Relaxed structures: Fm-3m Al(111) on P63/mcm Nb5N6(0001)

13 cells of Al(111) on 4 of Nb5N6(0001), with [13-4] along [11-20]; the film is strained by +2.5% and +2.5% in the plane and −1.8% along its normal. The learned potential PET-MAD placed the film on the substrate, for up to three pairs of terminations. DFT then relaxed up to 6 Å on each side of the interface, with the rest of the substrate held and the rest of the film rigid, and the same atoms of each slab alone.

The interface (Al78N72Nb60), relaxed in r2SCAN+rVV10:
210
Lattice="10.3995 0 0 -5.1997 9.0062 0 0 0 43.2" pbc="T T F"
Nb 2.602 1.495 7.295
Nb 7.801 1.495 7.295
Nb 0.002 5.999 7.295
Nb 5.202 5.999 7.295
N 1.774 0.042 8.192
N 6.974 0.042 8.192
N 4.275 1.511 8.189
N 9.475 1.511 8.189
N 1.756 2.943 8.184
N 6.956 2.943 8.184
N -0.826 4.545 8.192
N 4.374 4.545 8.192
N 1.676 6.014 8.189
N 6.875 6.014 8.189
N -0.843 7.446 8.184
N 4.356 7.446 8.184
Nb 0.817 1.484 9.54
Nb 6.017 1.484 9.54
Nb -1.718 3.052 9.54
Nb 3.482 3.052 9.54
Nb 0.909 4.462 9.54
Nb 6.108 4.462 9.54
Nb -1.783 5.987 9.54
Nb 3.417 5.987 9.54
Nb -4.318 7.555 9.54
Nb 0.882 7.555 9.54
Nb -1.691 8.965 9.54
Nb 3.509 8.965 9.54
N 1.768 0.008 10.855
N 6.968 0.008 10.855
N 4.308 1.524 10.853
N 9.508 1.524 10.853
N 1.727 2.965 10.854
N 6.927 2.965 10.854
N -0.832 4.511 10.855
N 4.368 4.511 10.855
N 1.708 6.027 10.853
N 6.908 6.027 10.853
N -0.872 7.468 10.854
N 4.327 7.468 10.854
Nb 2.603 1.497 12.132
Nb 7.803 1.497 12.132
Nb 0 2.998 12.126
Nb 5.2 2.998 12.126
Nb 0.004 6 12.132
Nb 5.203 6 12.132
Nb -2.6 7.502 12.126
Nb 2.6 7.502 12.126
N 3.43 0 13.402
N 8.63 0 13.402
N 0.885 1.532 13.402
N 6.084 1.532 13.402
N -1.715 2.971 13.402
N 3.485 2.971 13.402
N 0.83 4.503 13.402
N 6.03 4.503 13.402
N -1.715 6.035 13.402
N 3.485 6.035 13.402
N -4.315 7.474 13.402
N 0.885 7.474 13.402
Nb 1.687 0 14.733
Nb 6.886 0 14.733
Nb -0.843 1.461 14.733
Nb 4.356 1.461 14.733
Nb 1.756 3.042 14.733
Nb 6.956 3.042 14.733
Nb -0.913 4.503 14.733
Nb 4.287 4.503 14.733
Nb -3.443 5.964 14.733
Nb 1.756 5.964 14.733
Nb -0.843 7.545 14.733
Nb 4.356 7.545 14.733
N 3.43 0 16.063
N 8.63 0 16.063
N 0.885 1.532 16.063
N 6.084 1.532 16.063
N -1.715 2.971 16.063
N 3.485 2.971 16.063
N 0.83 4.503 16.063
N 6.03 4.503 16.063
N -1.715 6.035 16.063
N 3.485 6.035 16.063
N -4.315 7.474 16.063
N 0.885 7.474 16.063
Nb -0.002 2.998 17.313
Nb 5.195 2.997 17.313
Nb -2.604 7.502 17.314
Nb 2.597 7.502 17.314
Nb 2.597 1.5 17.379
Nb 7.796 1.5 17.381
Nb -0.002 6.005 17.381
Nb 5.197 6.006 17.38
N 1.757 0.004 18.562
N 6.961 0.009 18.569
N 4.317 1.517 18.561
N 9.515 1.517 18.56
N 1.726 2.984 18.559
N 6.929 2.981 18.56
N -0.841 4.513 18.565
N 4.356 4.509 18.559
N 1.711 6.022 18.567
N 6.912 6.019 18.564
N -0.872 7.486 18.558
N 4.327 7.482 18.564
Nb 0.816 1.482 19.896
Nb 6.015 1.486 19.903
Nb -1.716 3.066 19.894
Nb 3.476 3.059 19.894
Nb 0.91 4.469 19.904
Nb 6.11 4.464 19.895
Nb -1.793 5.99 19.896
Nb 3.406 5.984 19.897
Nb -4.321 7.562 19.902
Nb 0.879 7.57 19.899
Nb -1.688 8.975 19.896
Nb 3.516 8.971 19.9
N 1.784 0.053 21.196
N 6.997 0.071 21.208
N 4.267 1.524 21.201
N 9.481 1.52 21.193
N 1.754 2.934 21.2
N 6.962 2.941 21.203
N 4.371 4.549 21.187
N -0.821 4.568 21.2
N 1.651 6.029 21.208
N 6.856 6.017 21.205
N 4.356 7.426 21.209
N -0.848 7.453 21.193
Nb 2.602 1.501 22.233
Nb 7.826 1.524 22.23
Nb -0.018 6.022 22.232
Nb 5.192 5.985 22.23
Al -1.334 3.277 24.538
Al 6.282 3.919 24.518
Al 3.535 4.623 24.53
Al -2.152 6.035 24.547
Al 2.68 7.377 24.49
Al 9.818 0.549 24.554
Al 4.276 1.834 24.634
Al -0.163 8.046 24.578
Al -2.97 8.818 24.626
Al 1.471 2.595 24.671
Al 6.981 1.104 24.822
Al 0.748 5.288 24.807
Al 5.484 6.809 24.841
Al 3.871 0.25 26.924
Al 1.064 0.947 26.927
Al 8.667 1.658 26.933
Al 5.845 2.362 26.942
Al 3.078 3.026 26.919
Al 0.254 3.694 26.947
Al -2.532 4.419 26.866
Al 5.085 5.096 26.936
Al 2.339 5.799 26.933
Al -0.54 6.478 26.94
Al -3.275 7.183 26.944
Al 4.226 7.934 26.936
Al 1.449 8.509 26.942
Al 8.281 0.019 29.185
Al 5.482 0.711 29.185
Al 2.682 1.404 29.185
Al -0.118 2.097 29.185
Al 7.482 2.79 29.185
Al 4.682 3.482 29.185
Al 1.882 4.175 29.185
Al -0.918 4.868 29.185
Al 6.681 5.561 29.185
Al 3.882 6.254 29.185
Al 1.082 6.946 29.185
Al -1.718 7.639 29.185
Al -4.518 8.332 29.185
Al 9.881 0.48 31.44
Al 7.082 1.173 31.44
Al 4.282 1.866 31.44
Al 1.482 2.559 31.44
Al -1.318 3.252 31.44
Al 6.282 3.944 31.44
Al 3.482 4.637 31.44
Al 0.682 5.33 31.44
Al -2.118 6.023 31.44
Al 5.482 6.715 31.44
Al 2.682 7.408 31.44
Al -0.118 8.101 31.44
Al -2.918 8.794 31.44
Al 3.884 0.253 33.69
Al 1.085 0.946 33.69
Al 8.684 1.638 33.69
Al 5.884 2.331 33.69
Al 3.084 3.024 33.69
Al 0.285 3.717 33.69
Al -2.515 4.409 33.69
Al 5.084 5.102 33.69
Al 2.285 5.795 33.69
Al -0.515 6.488 33.69
Al -3.315 7.181 33.69
Al 4.284 7.873 33.69
Al 1.485 8.566 33.69
Al 8.281 0.028 35.974
Al 5.482 0.72 35.974
Al 2.682 1.413 35.974
Al -0.118 2.106 35.974
Al 7.482 2.799 35.974
Al 4.682 3.492 35.974
Al 1.882 4.184 35.974
Al -0.918 4.877 35.974
Al 6.682 5.57 35.974
Al 3.882 6.263 35.974
Al 1.082 6.955 35.974
Al -1.718 7.648 35.974
Al -4.518 8.341 35.974

The strained slab of Fm-3m Al(111) alone (Al78), relaxed in r2SCAN+rVV10:
78
Lattice="10.3995 0 0 -5.1997 9.0062 0 0 0 25.6" pbc="T T F"
Al 9.86 0.48 7.133
Al 7.06 1.173 7.133
Al 4.26 1.866 7.133
Al 1.46 2.559 7.133
Al -1.34 3.251 7.133
Al 6.26 3.944 7.133
Al 3.46 4.637 7.133
Al 0.66 5.33 7.133
Al -2.14 6.022 7.133
Al 5.46 6.715 7.133
Al 2.66 7.408 7.133
Al -0.14 8.101 7.133
Al -2.94 8.794 7.133
Al 3.854 0.25 9.434
Al 1.054 0.943 9.434
Al 8.653 1.636 9.434
Al 5.854 2.328 9.434
Al 3.054 3.021 9.434
Al 0.254 3.714 9.434
Al 7.854 4.407 9.434
Al 5.054 5.099 9.434
Al 2.254 5.792 9.434
Al -0.546 6.485 9.434
Al -3.346 7.178 9.434
Al 4.254 7.871 9.434
Al 1.454 8.563 9.434
Al 8.263 0.022 11.672
Al 5.463 0.715 11.672
Al 2.663 1.408 11.672
Al -0.137 2.1 11.672
Al 7.463 2.793 11.672
Al 4.663 3.486 11.672
Al 1.863 4.179 11.672
Al -0.936 4.872 11.672
Al 6.663 5.564 11.672
Al 3.863 6.257 11.672
Al 1.063 6.95 11.672
Al -1.736 7.643 11.672
Al -4.536 8.336 11.672
Al 9.863 0.484 13.926
Al 7.063 1.177 13.926
Al 4.263 1.87 13.926
Al 1.463 2.562 13.926
Al -1.336 3.255 13.926
Al 6.263 3.948 13.926
Al 3.463 4.641 13.926
Al 0.663 5.333 13.926
Al -2.136 6.026 13.926
Al 5.463 6.719 13.926
Al 2.663 7.412 13.926
Al -0.136 8.105 13.926
Al -2.936 8.797 13.926
Al 3.866 0.256 16.177
Al 1.066 0.949 16.177
Al 8.666 1.642 16.177
Al 5.866 2.335 16.177
Al 3.066 3.027 16.177
Al 0.266 3.72 16.177
Al -2.534 4.413 16.177
Al 5.066 5.106 16.177
Al 2.266 5.799 16.177
Al -0.534 6.491 16.177
Al -3.334 7.184 16.177
Al 4.266 7.877 16.177
Al 1.466 8.57 16.177
Al 8.263 0.031 18.46
Al 5.463 0.724 18.46
Al 2.663 1.417 18.46
Al -0.136 2.11 18.46
Al 7.463 2.802 18.46
Al 4.663 3.495 18.46
Al 1.864 4.188 18.46
Al -0.936 4.881 18.46
Al 6.663 5.574 18.46
Al 3.863 6.266 18.46
Al 1.064 6.959 18.46
Al -1.736 7.652 18.46
Al -4.536 8.345 18.46
